Relaxed point defects in SnS2 (Fd-3m)

Each is one defect in a periodic cell, named by the atoms that it adds and removes. Nearby atoms may have rearranged, and its site needn't be the most stable one. Unless it was free, the lattice is the bulk crystal's, which may come from another functional.

Sb in place of one Sn atom (S32SbSn15, charge +1), relaxed in HSE06:
48
Lattice="0 10.4399 0 -10.4399 0 0 0 0 10.4399" pbc="T T T"
S -7.92 0.021 0.009
S -10.413 2.513 0.01
S -2.634 5.267 0.036
S -5.167 7.8 0.036
Sn -2.619 7.815 0.018
S -10.422 0.012 2.505
S -7.896 2.539 2.53
S -2.569 2.647 2.648
Sn -0.017 2.619 2.617
Sn -2.61 5.22 2.607
S -0.036 5.173 2.636
S -5.177 5.257 2.56
Sn -5.215 7.824 2.607
S -2.643 7.793 2.564
S -7.788 7.866 2.648
Sn -7.815 10.418 2.617
S -5.261 10.398 2.636
Sn -5.215 -0.001 5.216
Sn -2.608 2.611 5.215
S -0.043 2.638 5.171
Sn -10.435 5.219 5.216
S -2.559 5.173 5.174
Sn -7.824 7.826 5.216
S -5.262 7.876 5.174
S -7.796 10.392 5.171
S -2.634 0.046 5.258
S -5.17 2.562 5.255
S -7.872 5.265 5.254
S -10.389 7.8 5.258
S -5.172 0.037 7.795
Sn -2.62 0.021 7.812
Sn -5.215 2.611 7.822
S -2.642 2.572 7.783
Sn -7.825 5.219 7.821
S -10.398 5.262 7.795
Sn -10.414 7.815 7.811
S -7.863 7.792 7.783
S -7.788 2.646 7.868
S -5.256 5.179 7.873
S -2.535 7.9 7.902
S -0.01 10.424 7.924
Sb -10.433 -0.001 10.435
Sn -7.814 2.62 10.414
S -5.265 2.639 10.394
S -7.795 5.169 10.394
Sn -5.214 5.22 10.437
S -0.019 7.926 10.418
S -2.507 10.415 10.419

Sb in place of one Sn atom (S32SbSn15, atomic moments summing to 0.7 μB), relaxed in HSE06:
48
Lattice="0 10.4399 0 -10.4399 0 0 0 0 10.4399" pbc="T T T"
S -7.82 0.049 0.048
S -10.385 2.614 0.046
Sn -7.818 2.617 0.003
S -2.647 5.259 0.035
S -5.176 7.788 0.036
S -10.384 0.048 2.608
Sn -7.816 0.004 2.615
Sn -10.43 2.616 2.614
S -7.86 2.574 2.565
Sn -2.606 5.218 2.606
S -0.034 5.18 2.647
S -5.174 5.261 2.566
Sn -5.216 7.83 2.607
S -2.647 7.787 2.553
S -5.253 10.402 2.647
S -2.56 2.649 2.652
S -7.785 7.875 2.651
Sn -2.608 2.611 5.215
S -0.04 2.649 5.177
Sn -10.436 5.218 5.215
S -2.571 5.174 5.173
Sn -7.823 7.828 5.214
S -5.261 7.863 5.173
S -7.785 10.395 5.177
Sn -5.217 10.438 5.214
S -2.648 0.043 5.253
S -5.171 2.573 5.257
S -7.861 5.265 5.258
S -10.391 7.787 5.252
S -5.178 0.037 7.782
Sn -5.216 2.609 7.825
S -2.647 2.563 7.779
Sn -7.825 5.218 7.825
S -10.397 5.255 7.783
S -7.871 7.787 7.777
Sn -0.001 7.819 7.815
Sn -2.615 10.433 7.816
S -0.045 10.388 7.821
S -7.786 2.649 7.879
S -5.257 5.177 7.865
S -2.571 7.864 7.866
Sb -10.433 0 10.434
S -5.257 2.65 10.396
S -7.785 5.177 10.396
Sn -5.216 5.219 10.435
Sn -2.615 7.82 10.429
S -0.047 7.826 10.382
S -2.608 10.387 10.382

Sb in place of one Sn atom (S32SbSn15, charge -1), relaxed in HSE06:
48
Lattice="0 10.4399 0 -10.4399 0 0 0 0 10.4399" pbc="T T T"
Sn -7.82 2.614 0.032
S -2.66 5.251 0.034
S -5.183 7.775 0.034
S -7.72 0.077 0.083
S -10.357 2.712 0.082
S -2.648 7.784 2.541
Sn -7.819 0.032 2.612
Sn -10.403 2.616 2.611
S -7.827 2.607 2.596
Sn -2.605 5.218 2.604
S -5.174 5.262 2.571
Sn -5.214 7.831 2.603
S -10.351 0.084 2.707
S -2.551 2.651 2.658
S -0.033 5.19 2.661
S -7.78 7.883 2.657
S -5.245 10.402 2.662
S -2.661 0.043 5.245
Sn -2.61 2.612 5.216
S -0.04 2.663 5.182
Sn -10.435 5.219 5.216
S -2.581 5.175 5.17
S -10.392 7.773 5.245
Sn -7.823 7.826 5.215
S -5.26 7.852 5.169
S -7.771 10.395 5.183
Sn -5.215 10.438 5.217
S -5.172 2.584 5.26
S -7.848 5.263 5.259
S -0.081 10.352 7.721
S -5.188 0.036 7.771
Sn -5.216 2.608 7.827
S -2.65 2.556 7.775
S -10.398 5.246 7.771
Sn -7.827 5.219 7.826
S -7.88 7.784 7.774
S -2.605 7.831 7.836
Sn -0.028 7.819 7.816
Sn -2.614 10.407 7.816
S -7.783 2.652 7.892
S -5.259 5.177 7.859
S -0.075 7.726 10.345
S -2.706 10.359 10.345
Sb -10.433 0 10.434
S -5.25 2.664 10.397
S -7.771 5.186 10.396
Sn -5.215 5.22 10.435
Sn -2.612 7.822 10.401
